Relaxed surfaces of Na5H13C4P2O16 (C2/c)

Miller indices refer to the conventional cell with roughly a = 7.0 Å, b = 17.8 Å, c = 13.2 Å, beta = 96.9°. A slab's termination, or an adsorbate's site, needn't be the most stable one. Unless it was free, the lattice is the bulk crystal's, which may come from another functional.

A (110) slab (16 C, 52 H, 20 Na, 64 O and 8 P atoms), relaxed in r2SCAN:
160
Lattice="9.5399 0 0 0.6036 13.0493 0 0 0 27.6928" pbc="T T F"
H 1.737 10.805 6.51
O 1.004 10.276 6.833
H 9.941 10.892 7.298
H 6.266 10.881 7.566
H 4.012 5.315 7.782
O 3.837 9.902 8.007
C 4.932 9.339 8.232
O 7.916 5.085 8.255
O 5.146 8.097 8.279
H 0.341 6.039 8.39
H 3.809 11.766 8.373
H 4.178 6.68 8.473
C 6.09 10.296 8.473
O 8.83 11.585 8.532
O 6.265 3.068 8.616
O 3.769 5.783 8.588
H 1.885 6.165 8.624
Na 7.276 7.277 8.634
Na 1.848 8.981 8.587
O 3.912 12.716 8.578
H 0.67 3.997 8.675
O 1.038 6.645 8.688
H 2.435 0.012 8.837
O 7.28 9.602 8.848
Na 8.284 0.719 9.021
P 7.369 3.963 9.088
Na 4.739 1.332 9.235
H 5.785 10.979 9.27
O 8.601 2.942 9.431
O 0.988 1.046 9.516
C 0.413 3.39 9.545
P 8.486 10.473 9.48
C 1.419 2.23 9.588
O 2.623 2.574 9.672
O 9.532 9.466 9.827
Na 4.402 4.047 10.282
H 0.539 4.001 10.444
O 6.883 4.568 10.481
O 6.652 0.409 10.576
H 7.272 5.532 10.648
H 4.96 7.247 10.651
H 7.632 12.095 10.723
H 1.938 12.408 10.742
O 7.706 6.867 10.828
O 2.678 8.518 10.799
O 7.906 11.083 10.822
Na 0.52 7.475 10.86
C 3.783 8.929 11.232
H 2.774 11.15 11.23
O 4.101 10.132 11.433
O 2.002 11.743 11.444
O 5.002 2.051 11.524
C 4.819 7.854 11.547
P 6.073 1.039 11.855
H 9.001 1.03 11.963
O 6.052 8.438 11.955
P 7.358 7.494 12.19
Na 9.935 10.164 12.237
O 3.492 4.584 12.345
H 4.416 7.207 12.331
H 2.704 5.163 12.432
O 7.227 1.954 12.531
O 1.102 5.951 12.467
Na 6.216 10.683 12.513
O 8.424 8.451 12.646
H 3.031 12.491 12.702
C 8.54 1.508 12.835
Na 3.11 2.245 12.811
Na 6.693 4.178 12.776
H 0.475 5.263 12.785
O 6.276 13.017 12.855
O 8.954 3.861 13.062
H 4.512 12.858 13.12
C 9.412 2.704 13.228
H 3.993 4.648 13.187
O 6.958 6.431 13.199
H 1.173 6.638 13.161
O 3.57 12.956 13.373
H 8.531 0.782 13.653
O 1.012 2.431 13.686
O 1.587 8.319 14.006
H 3.608 9.968 14.04
O 9.172 10.844 14.32
H 1.426 4.113 14.532
O 5.181 4.319 14.494
H 8.146 6.103 14.506
C 2.727 8.046 14.465
O 3.185 6.89 14.63
H 8.231 10.942 14.573
O 6.467 10.782 14.838
H 2.124 5.488 14.908
Na 5.446 6.572 14.916
Na 9.028 8.506 14.882
C 3.599 9.242 14.858
O 3.715 2.3 15.047
H 9.711 11.309 14.991
Na 5.923 0.067 15.18
O 1.497 4.8 15.226
O 4.912 8.797 15.162
H 9.435 5.588 15.261
O 8.646 6.166 15.348
H 7.723 3.543 15.362
Na 2.204 0.586 15.456
P 4.781 3.256 15.503
O 6.087 2.312 15.738
H 3.138 9.72 15.73
P 6.066 9.712 15.837
C 7.32 2.896 16.146
O 7.137 8.699 16.169
O 1.2 12.056 16.249
O 8.038 0.618 16.26
C 8.356 1.822 16.461
H 9.968 12.65 16.463
Na 2.079 3.276 16.833
O 9.461 2.233 16.894
O 4.433 3.883 16.865
O 4.836 12.716 16.87
H 7.178 3.504 17.042
H 4.867 5.218 17.045
H 1.265 11.392 16.951
H 5.11 11.705 16.969
O 5.487 10.341 17.117
O 5.256 6.183 17.212
H 2.06 6.749 17.249
Na 7.737 6.704 17.411
O 2.607 1.285 17.866
O 9.516 8.176 18.02
C 2.186 7.36 18.148
C 1.18 8.52 18.105
P 3.653 0.277 18.213
O 1.611 9.704 18.177
O 3.538 7.808 18.262
H 6.957 12.821 18.423
Na 7.4 9.419 18.457
P 4.769 6.787 18.605
Na 3.855 10.032 18.672
O 4.859 1.149 18.845
H 9.704 10.738 18.855
O 1.561 4.106 19.005
H 1.929 6.754 19.018
Na 0.751 1.769 19.106
Na 4.863 3.474 19.059
H 0.714 4.586 19.068
O 8.369 4.967 19.105
O 5.874 7.682 19.077
O 8.83 11.084 19.114
C 6.049 0.454 19.22
H 7.961 4.07 19.22
O 3.912 12.215 19.161
H 2.258 4.712 19.303
H 8.933 12.033 19.319
O 6.993 2.654 19.414
O 4.223 5.665 19.438
C 7.207 1.411 19.461
O 8.302 0.849 19.686
H 8.127 5.435 19.911
H 6.477 12.919 20.127
H 2.801 12.907 20.395
O 1.595 0.474 20.86
H 1.466 12.995 21.183

A (110) slab (24 C, 78 H, 30 Na, 96 O and 12 P atoms), relaxed in r2SCAN:
240
Lattice="9.5399 0 0 0.6036 13.0493 0 0 0 34.1014" pbc="T T F"
H 1.724 10.8 6.49
O 0.986 10.277 6.812
H 9.933 10.896 7.285
H 6.277 10.896 7.555
H 4.024 5.335 7.774
O 3.837 9.927 7.989
C 4.931 9.363 8.218
O 7.917 5.11 8.257
O 5.144 8.12 8.267
H 0.32 6.045 8.376
H 3.81 11.79 8.376
H 4.169 6.699 8.468
C 6.092 10.317 8.463
O 8.843 11.591 8.539
O 6.257 3.1 8.611
O 3.769 5.799 8.578
H 1.865 6.172 8.608
Na 7.272 7.298 8.647
Na 1.839 8.986 8.563
O 3.911 12.737 8.589
H 0.674 4.011 8.68
O 1.018 6.653 8.668
O 7.277 9.62 8.849
H 2.435 0.029 8.859
Na 8.292 0.731 9.005
P 7.367 3.986 9.087
Na 4.739 1.358 9.227
H 5.786 11.005 9.256
O 8.595 2.957 9.42
O 0.985 1.062 9.526
C 0.406 3.406 9.548
P 8.488 10.481 9.485
C 1.412 2.246 9.604
O 2.616 2.592 9.704
O 9.526 9.466 9.836
Na 4.403 4.071 10.28
H 0.524 4.019 10.446
O 6.889 4.586 10.483
O 6.67 0.435 10.559
H 4.968 7.238 10.623
H 7.28 5.551 10.656
O 2.681 8.492 10.728
H 7.641 12.105 10.72
O 7.713 6.883 10.843
O 7.906 11.096 10.826
H 1.896 12.371 10.76
Na 0.519 7.478 10.852
C 3.773 8.913 11.18
H 2.745 11.118 11.233
O 4.078 10.119 11.386
O 5.008 2.065 11.519
C 4.808 7.847 11.515
O 1.977 11.713 11.465
P 6.073 1.042 11.839
O 6.03 8.44 11.941
H 8.981 1.003 11.989
P 7.331 7.497 12.203
H 4.398 7.199 12.295
Na 9.92 10.139 12.306
O 3.501 4.589 12.358
H 2.704 5.159 12.434
O 1.096 5.923 12.435
Na 6.214 10.667 12.492
O 7.214 1.936 12.559
O 8.381 8.452 12.696
H 3.023 12.488 12.673
Na 3.096 2.255 12.78
Na 6.679 4.167 12.773
H 0.462 5.245 12.761
O 6.254 12.998 12.806
C 8.529 1.495 12.857
H 4.53 12.857 12.996
O 8.933 3.851 13.055
H 1.167 6.624 13.115
C 9.4 2.699 13.223
H 3.99 4.663 13.201
O 6.896 6.422 13.183
O 3.603 12.964 13.302
H 8.525 0.778 13.684
O 1.009 2.438 13.666
O 1.597 8.34 13.864
H 3.717 9.898 13.907
H 8.088 6.086 14.445
C 2.716 8.051 14.365
O 9.155 10.859 14.401
H 1.415 4.087 14.495
O 5.225 4.274 14.534
O 3.144 6.886 14.561
H 8.218 11.002 14.631
C 3.597 9.234 14.768
O 6.36 10.767 14.823
H 2.075 5.461 14.911
Na 5.411 6.538 14.955
Na 9.066 8.503 14.951
H 9.695 11.382 15.025
Na 5.632 0 15.137
O 3.662 2.318 15.057
O 1.457 4.758 15.208
H 9.371 5.565 15.209
O 4.857 8.76 15.226
O 8.591 6.151 15.285
Na 2.39 0.489 15.437
P 4.766 3.225 15.521
H 7.779 3.213 15.467
H 3.087 9.787 15.561
O 5.989 2.199 15.788
P 6.009 9.709 15.846
C 7.289 2.586 16.218
O 7.094 8.734 16.206
O 1.462 11.998 16.173
O 7.617 0.209 16.308
C 8.143 1.339 16.471
H 1 12.715 16.65
O 9.332 1.538 16.841
Na 1.869 3.138 16.789
H 1.627 11.277 16.817
O 4.393 3.881 16.878
H 2.394 6.827 16.953
O 4.799 12.671 16.966
H 7.23 3.158 17.149
H 4.812 4.992 17.051
O 5.429 10.363 17.135
H 5.114 11.517 17.051
O 5.231 6.103 17.223
Na 7.755 6.846 17.313
O 9.833 8.446 17.26
H 8.601 11.756 17.285
H 9.228 10.318 17.452
C 1.481 8.645 17.63
O 2.007 9.775 17.794
O 2.531 1.25 17.895
C 2.335 7.398 17.883
O 8.766 11.035 17.928
P 3.615 0.275 18.256
O 3.635 7.785 18.313
H 6.537 0.197 18.54
H 1.845 6.771 18.634
P 4.858 6.76 18.581
Na 7.234 9.495 18.664
O 1.033 3.833 18.816
O 4.767 1.224 18.875
H 0.253 4.419 18.892
O 8.167 5.226 18.893
O 5.962 7.666 19.045
Na 3.992 9.984 18.964
Na 4.213 3.446 19.147
H 10.072 11.652 19.076
Na 0.558 1.481 19.151
H 7.55 4.523 19.19
C 6.027 0.75 19.334
O 3.868 12.267 19.278
O 6.48 3.098 19.54
H 2.01 12.031 19.471
O 4.399 5.71 19.568
H 8.21 5.897 19.607
C 6.908 1.934 19.736
H 1.536 3.898 19.656
O 1.072 12.174 19.7
H 5.908 0.086 20.194
O 8.027 1.644 20.237
O 8.615 7.547 20.436
H 1.099 9.206 20.418
O 6.625 10.069 20.799
O 2.729 3.563 20.918
H 5.634 5.321 20.9
C 9.764 7.285 20.878
H 8.457 3.36 20.986
O 0.691 6.133 21.046
H 5.698 10.176 21.105
C 1.096 8.489 21.244
H 9.162 4.739 21.34
Na 2.945 5.817 21.329
Na 6.528 7.729 21.321
O 3.973 10.035 21.295
O 1.243 1.532 21.405
H 7.205 10.546 21.429
O 2.41 8.048 21.542
Na 4.014 12.366 21.61
O 8.528 4.062 21.667
H 6.92 4.826 21.667
O 6.123 5.396 21.744
H 5.226 2.785 21.807
Na 9.847 12.895 21.795
P 2.294 2.487 21.899
H 0.643 8.981 22.112
O 3.594 1.544 22.16
P 3.551 8.943 22.262
C 4.816 2.137 22.586
O 4.616 7.919 22.583
O 8.251 11.32 22.636
O 6.149 12.914 22.716
C 5.851 1.071 22.922
H 7.483 11.916 22.868
Na 9.106 2.506 23.249
O 1.911 3.102 23.259
H 8.332 10.663 23.342
O 2.322 11.937 23.276
O 6.943 1.492 23.373
H 2.344 4.433 23.445
H 2.586 10.929 23.382
H 4.656 2.746 23.479
O 2.955 9.549 23.542
O 2.735 5.398 23.618
H 9.1 5.965 23.655
Na 5.221 5.913 23.822
O 0.099 0.518 24.266
O 7.008 7.392 24.398
C 8.212 7.738 24.498
C 9.218 6.578 24.554
O 8.64 8.922 24.575
P 1.739 12.552 24.616
O 1.029 7.027 24.682
H 4.441 12.029 24.846
Na 4.885 8.626 24.874
P 2.257 5.998 25.015
Na 1.332 9.253 25.097
H 7.189 9.955 25.242
O 2.347 0.365 25.253
O 8.606 3.332 25.434
H 8.951 5.973 25.422
Na 7.785 0.998 25.539
Na 2.353 2.686 25.455
H 7.759 3.812 25.493
O 5.856 4.185 25.523
O 3.367 6.884 25.49
O 6.317 10.296 25.513
H 5.455 3.285 25.634
O 1.384 11.442 25.563
C 4.135 12.716 25.638
H 9.304 3.939 25.725
H 6.418 11.244 25.726
O 4.481 1.864 25.834
O 1.707 4.874 25.845
C 4.693 0.621 25.883
O 5.787 0.057 26.113
H 5.6 4.649 26.327
H 3.951 12.137 26.547
H 9.835 12.138 26.816
O 9.242 12.756 27.29
H 8.503 12.233 27.612

A (001) slab (16 C, 52 H, 20 Na, 64 O and 8 P atoms), relaxed in r2SCAN:
160
Lattice="9.5399 0 0 4.5102 12.9086 0 0 0 27.777" pbc="T T F"
H 9.501 0.528 7.418
H 8.454 11.924 7.669
H 10.887 5.642 7.804
O 3.377 1.545 8.05
O 10.429 7.874 8.111
H 7.126 11.354 8.211
O 9.42 0.787 8.343
O 10.583 4.893 8.332
H 9.585 4.987 8.305
O 8.105 11.272 8.286
H 4.3 1.679 8.363
O 7.958 5.09 8.415
O 5.395 11.378 8.389
O 6.946 7.455 8.474
H 11.321 8.111 8.452
H 3.005 0.965 8.734
Na 5.345 9.009 8.655
H 10.063 7.34 8.839
Na 7.934 2.891 8.852
Na 8.62 9.093 8.979
P 7.576 6.313 9.237
O 5.852 1.918 9.268
Na 2.21 3.176 9.326
H 5.254 4.456 9.336
O 3.263 8.415 9.321
P 5.094 12.555 9.268
H 4.702 6.137 9.356
H 12.286 10.824 9.427
H 11.693 12.506 9.386
C 5.2 5.362 9.95
O 1.706 0.26 10.042
C 12.208 11.756 9.99
O 8.723 6.786 10.131
O 13.513 12.234 10.346
O 6.488 5.782 10.35
C 5.484 1.797 10.468
C 2.965 8.232 10.533
Na 8.209 12.014 10.682
O 4.333 1.464 10.846
Na 10.596 5.562 10.761
O 10.061 3.216 10.936
O 3.188 4.597 10.938
O 7.779 2.329 11.037
O 11.415 7.799 10.965
O 5.238 8.937 10.988
O 7.565 9.741 10.951
O 10.23 11.078 11.064
C 4.332 5.083 11.17
C 11.392 11.514 11.255
C 6.489 2.074 11.582
C 3.997 8.567 11.598
P 6.474 9.382 11.909
Na 2.298 1.612 12.01
P 9.028 2.812 11.963
Na 9.345 8.091 11.951
H 6.135 2.932 12.162
H 4.141 7.697 12.241
H 3.611 9.385 12.213
H 6.519 1.215 12.255
O 4.778 5.354 12.31
O 11.907 11.76 12.371
Na 7.072 5.73 12.583
Na 4.573 12.243 12.638
H 2.862 3.963 12.748
O 6.905 8.106 12.735
H 9.844 10.411 12.733
O 9.498 1.602 12.788
O 8.505 3.915 12.866
O 5.986 10.444 12.861
O 7.653 12.583 12.947
O 10.034 6.125 13.018
H 9.63 5.248 13.179
H 7.221 11.742 13.178
O 2.807 3.32 13.481
H 10.861 6.167 13.54
O 9.764 9.781 13.482
H 8.471 12.642 13.484
H 3.65 5.866 13.648
H 6.463 8.048 13.694
H 10.754 12.293 13.672
H 8.895 1.504 14.083
H 2.167 3.687 14.129
H 9.114 10.168 14.105
H 4.497 3.386 14.237
O 3.011 6.232 14.296
H 11.397 9.819 14.293
O 10.104 12.68 14.295
H 5.728 4.304 14.598
H 12.647 10.72 14.599
O 5.323 3.428 14.759
O 12.215 9.878 14.83
O 6.853 5.638 14.911
O 4.342 12.018 14.916
O 8.452 1.447 15.041
H 2.956 5.59 15.029
O 5.86 7.951 14.989
H 10.024 12.051 15.044
Na 5.755 10.218 15.139
Na 8.286 3.823 15.194
O 7.961 10.701 15.406
H 1.677 1.855 15.536
O 10.58 4.199 15.467
H 8.838 8.338 15.522
H 2.206 0.168 15.564
H 9.222 6.621 15.615
Na 6.012 1.462 15.826
P 6.33 6.741 15.814
Na 3.52 7.941 15.767
P 8.884 0.17 15.868
C 1.821 0.986 16.179
C 8.869 7.479 16.195
C 8.476 10.948 16.522
C 11.026 4.47 16.607
O 7.578 7.224 16.74
O 9.638 11.383 16.713
O 0.58 0.616 16.789
O 3.943 1.754 16.812
O 2.63 4.956 16.839
O 5.297 6.336 16.841
O 12.303 12.721 16.826
O 11.025 8.089 16.931
Na 4.762 3.991 17.016
Na 11.659 10.447 17.095
C 2.853 1.321 17.244
C 9.874 7.756 17.309
O 8.87 3.77 17.427
O 6.355 10.227 17.431
O 6.635 2.767 17.646
O 4.112 9.293 17.735
C 10.158 4.191 17.827
C 7.66 10.706 17.786
H 7.582 11.638 18.35
H 10.656 3.415 18.421
H 10.104 5.097 18.441
H 8.175 9.955 18.391
O 2.554 1.137 18.456
P 7.782 3.24 18.54
Na 3.608 6.376 18.451
O 9.505 7.634 18.509
P 5.234 9.907 18.509
Na 6.738 0.46 18.798
H 5.295 2.213 18.938
Na 7.424 6.662 18.925
H 12.353 8.588 19.043
Na 0.473 0.544 19.122
H 4.037 1.442 19.325
O 8.412 2.097 19.303
O 7.4 4.463 19.362
O 4.775 4.659 19.445
H 11.058 7.874 19.414
O 5.938 8.766 19.434
O 4.933 11.084 19.388
H 5.772 4.566 19.472
O 11.763 11.189 19.491
H 12.742 11.107 19.566
O 4.929 1.679 19.666
O 11.981 8.008 19.727
H 4.471 3.911 19.973
H 11.414 10.538 20.108
H 5.857 9.025 20.359

A (021) slab (32 C, 104 H, 40 Na, 128 O and 16 P atoms), relaxed in r2SCAN with the first 138 atoms held:
320
Lattice="13.8539 0 0 -1.8008 15.713 0 0 0 29.4798" pbc="T T F"
O 5.406 4.934 11.725
O 12.333 4.934 11.725
H 2.937 5.204 11.755
H 9.864 5.204 11.755
O 3.905 2.577 11.869
O 10.832 2.577 11.869
H 4.501 3.356 11.855
H 11.428 3.356 11.855
H 2.004 13.299 11.881
H 8.931 13.299 11.881
H 0.04 2.719 12.019
H 6.967 2.719 12.019
O 4.188 9.663 12.039
O 11.115 9.663 12.039
O -0.223 9.794 11.994
O 6.704 9.794 11.994
H 3.769 13.219 11.985
H 10.696 13.219 11.985
C -0.524 14.375 12.031
C 6.403 14.375 12.031
H 4.452 1.794 12.081
H 11.379 1.794 12.081
O 5.587 7.518 12.093
O 12.514 7.518 12.093
O -0.69 13.149 12.249
O 6.237 13.149 12.249
O 2.172 7.005 12.445
O 9.098 7.005 12.445
P 5.517 9.059 12.577
P 12.444 9.059 12.577
O 2.92 15.672 12.639
O 9.847 15.672 12.639
O -0.426 15.264 12.919
O 6.501 15.264 12.919
O 0.321 2.647 12.953
O 7.248 2.647 12.953
H 0.569 10.894 13.209
H 7.496 10.894 13.209
Na 2.447 1.946 13.536
Na 9.374 1.946 13.536
H -0.263 3.226 13.483
H 6.664 3.226 13.483
H 5.332 12.46 13.674
H 12.259 12.46 13.674
Na 5.794 5.953 13.778
Na 12.721 5.953 13.778
O 1.152 11.18 13.94
O 8.079 11.18 13.94
Na 6.511 0.622 14.043
Na 13.438 0.622 14.043
P 2.242 6.902 14.056
P 9.168 6.902 14.056
O 5.471 8.939 14.073
O 12.398 8.939 14.073
H 0.871 12.078 14.209
H 7.798 12.078 14.209
O 3.57 6.183 14.427
O 10.497 6.183 14.427
Na 3.279 10.384 14.385
Na 10.206 10.384 14.385
O 4.736 12.167 14.396
O 11.663 12.167 14.396
H -0.157 14.083 14.43
H 6.77 14.083 14.43
O 1.055 6.093 14.533
O 7.981 6.093 14.533
O 2.287 8.341 14.483
O 9.214 8.341 14.483
H 3.463 5.029 14.74
H 10.39 5.029 14.74
O 5.872 3.964 14.947
O 12.799 3.964 14.947
O 4.64 1.716 14.997
O 11.567 1.716 14.997
O 3.357 3.874 15.053
O 10.284 3.874 15.053
H 5.283 11.688 15.05
H 12.21 11.688 15.05
O 0.39 13.603 15.084
O 7.317 13.603 15.084
Na 1.847 15.386 15.095
Na 8.774 15.386 15.095
H 4.255 13.692 15.271
H 11.182 13.692 15.271
O 1.455 1.119 15.407
O 8.382 1.119 15.407
P 4.685 3.155 15.423
P 11.612 3.155 15.423
Na 0.416 9.435 15.437
Na 7.343 9.435 15.437
O 3.974 14.59 15.54
O 10.901 14.59 15.54
Na 1.132 4.104 15.702
Na 8.059 4.104 15.702
H -0.206 13.31 15.806
H 6.721 13.31 15.806
Na 4.48 8.112 15.944
Na 11.407 8.112 15.944
H 0.263 6.831 15.997
H 7.19 6.831 15.997
H 4.557 14.876 16.271
H 11.484 14.876 16.271
O -0.321 7.41 16.527
O 6.606 7.41 16.527
O 5.552 10.506 16.561
O 12.479 10.506 16.561
O 2.206 10.098 16.841
O 9.133 10.098 16.841
P 1.41 0.998 16.903
P 8.337 0.998 16.903
O 4.755 3.052 17.035
O 11.682 3.052 17.035
O -1.111 12.621 17.231
O 5.816 12.621 17.231
O 2.738 0.394 17.441
O 9.665 0.394 17.441
O 1.34 2.539 17.387
O 8.267 2.539 17.387
H 2.475 8.263 17.399
H 9.402 8.263 17.399
C -1.277 11.395 17.449
C 5.65 11.395 17.449
O 0.223 0.263 17.486
O 7.15 0.263 17.486
H -0.04 7.338 17.461
H 6.887 7.338 17.461
H 1.357 12.551 17.494
H 8.284 12.551 17.494
H 2.426 6.701 17.624
H 9.353 6.701 17.624
O 3.022 7.48 17.611
O 9.949 7.48 17.611
H 3.122 12.471 17.599
H 10.049 12.471 17.599
H 3.99 4.853 17.725
H 10.916 4.853 17.725
O 1.521 5.124 17.755
O 8.448 5.124 17.755
H 10.228 7.298 6.878
H 2.895 8.077 6.862
O 6.801 13.34 7.226
O 9.839 6.532 7.303
O 2.908 7.247 7.341
Na 5.569 11.558 7.416
O -0.309 12.778 7.446
H 0.462 0.169 7.632
Na 12.292 11.007 7.638
O -1.561 14.956 7.764
O 0.958 15.01 7.842
Na 3.713 5.23 7.929
O 5.386 15.377 7.935
O 10.251 11.917 8.048
O 3.425 11.973 8.039
H 9.337 6.884 8.073
P -0.206 14.101 8.088
Na 9.881 14.398 8.122
P 6.673 14.569 8.069
O 7.887 15.507 8.073
H 2.393 7.403 8.168
Na 3.282 14.555 8.179
H 3.028 0.926 8.32
Na 10.488 4.515 8.296
O 0.207 9.663 8.292
O 7.036 9.992 8.261
H 7.02 9.056 8.485
Na 7.997 1.682 8.587
H 0.337 8.769 8.625
H 0.954 10.164 8.691
H 7.85 10.322 8.704
H 10.303 1.322 8.775
O 3.329 1.738 8.789
O 10.244 2.271 9.029
H 3.938 1.355 9.444
O 2.004 5.14 9.427
O 5.222 5.081 9.511
O 8.679 5.066 9.485
O 12.291 5.069 9.503
P 3.175 11.747 9.496
P 10.072 11.718 9.521
O 6.618 13.93 9.62
O -0.361 13.8 9.672
O 1.801 7.345 9.802
O 8.755 7.29 9.774
H 13.061 3.269 9.943
O 1.968 10.934 9.922
H 10.439 2.31 9.986
H 6.005 3.28 9.959
O 8.875 10.936 10.009
O 6.496 2.455 10.143
H -0.699 7.487 10.118
O 11.389 11.109 10.121
O 9.958 13.232 10.062
O 2.993 13.253 10.053
O -0.25 2.496 10.204
Na 2.061 2.973 10.185
C 8.768 6.094 10.189
C 1.926 6.151 10.176
H 6.339 7.425 10.159
O 4.465 11.187 10.177
H 5.84 1.742 10.27
H 12.995 1.725 10.256
H 11.392 7.488 10.343
H 4.57 7.552 10.283
O 4.959 0.099 10.417
O 12.096 0.085 10.445
H -1.216 15.542 10.392
H 0.559 15.446 10.531
H 5.65 15.55 10.46
Na -0.211 11.603 10.565
Na 6.708 11.664 10.552
C -0.373 14.878 10.602
C 6.532 14.918 10.624
H 7.419 15.562 10.607
C 5.359 5.585 10.655
C 12.323 5.58 10.65
C 5.465 7.112 10.737
C 12.34 7.11 10.739
H 11.257 10.438 11.019
H 4.331 10.498 11.025
Na 1.968 9.116 11.433
Na 8.863 9.057 11.388
C 2.934 13.641 11.412
C 9.866 13.642 11.416
C 3.008 15.166 11.49
C 10.003 15.167 11.49
C 2.046 5.832 11.658
C 8.959 5.81 11.673
H 8.115 5.214 12.027
H 1.167 5.253 11.964
H 5.739 4.843 17.452
H 12.687 4.805 17.515
C 4.895 4.248 17.807
C 11.808 4.225 17.821
Na 11.886 0.941 18.048
C 2.05 10.603 17.99
C 9.045 10.604 17.99
Na 4.992 1 18.092
C 2.187 12.128 18.064
C 9.119 12.129 18.068
H 0.797 15.333 18.459
H 7.722 15.272 18.454
C 1.514 2.947 18.741
C 8.39 2.946 18.743
C 1.531 4.478 18.83
C 8.496 4.472 18.825
H 4.632 10.21 18.873
H 11.493 10.325 18.949
C 5.52 10.853 18.856
C 12.425 10.892 18.878
Na 5.345 14.106 18.927
Na -1.589 14.166 18.915
O 1.756 9.972 19.034
H 6.4 10.218 19.02
H 2.462 2.569 19.137
O 8.895 9.958 19.062
H -0.586 10.227 19.086
H 9.285 2.505 19.196
H 0.86 8.333 19.222
H 8.012 8.316 19.21
H 7.516 2.632 19.321
C 11.929 3.908 19.303
C 5.086 3.963 19.291
Na 11.794 7.086 19.292
O 0.251 7.563 19.275
O 7.357 7.603 19.338
O 7.589 14.583 19.303
H 0.699 2.57 19.362
O 2.096 12.538 19.418
O 9.06 12.517 19.427
O 0.665 14.661 19.358
H 0.794 6.79 19.537
H 7.847 6.778 19.521
H 3.414 7.748 19.494
O 3.179 14.833 19.47
O 10.085 14.835 19.558
O 12.054 2.715 19.679
O 5.099 2.767 19.706
O 12.415 11.969 19.808
O 5.436 11.84 19.86
O 1.564 4.988 19.976
O 5.176 4.992 19.995
O 8.633 4.976 19.969
H 9.915 8.699 20.038
P 8.879 14.023 19.984
P 1.981 14.052 19.958
O 11.852 4.92 20.051
O 3.608 7.787 20.451
O 10.525 8.316 20.692
H 3.55 8.737 20.705
H 4.204 15.447 20.776
H 11.099 15.605 20.788
H 13.517 1.288 20.855
Na 5.855 8.377 20.893
H 6.832 1.001 20.997
O 6.818 0.066 21.219
O 13.647 0.393 21.187
Na 3.367 5.543 21.184
H 10.826 9.128 21.161
H 11.467 2.664 21.316
Na 8.772 11.214 21.301
H 4.517 3.173 21.406
O 4.166 10.264 21.407
P 5.38 11.203 21.411
Na 2.176 11.38 21.364
P 12.262 11.666 21.392
O 8.629 13.796 21.441
O 1.804 13.854 21.431
O 6.667 10.395 21.546
Na 10.144 4.838 21.55
O 11.097 10.757 21.636
O -0.236 10.814 21.717
H -0.449 9.88 21.806
Na -0.239 14.762 21.843
O -1.488 12.989 22.036
O 10.955 2.824 22.144
Na 6.486 14.213 22.064
O 4.016 3.525 22.177
O 5.251 12.432 22.253
H 10.965 1.995 22.625
H 3.625 2.759 22.601
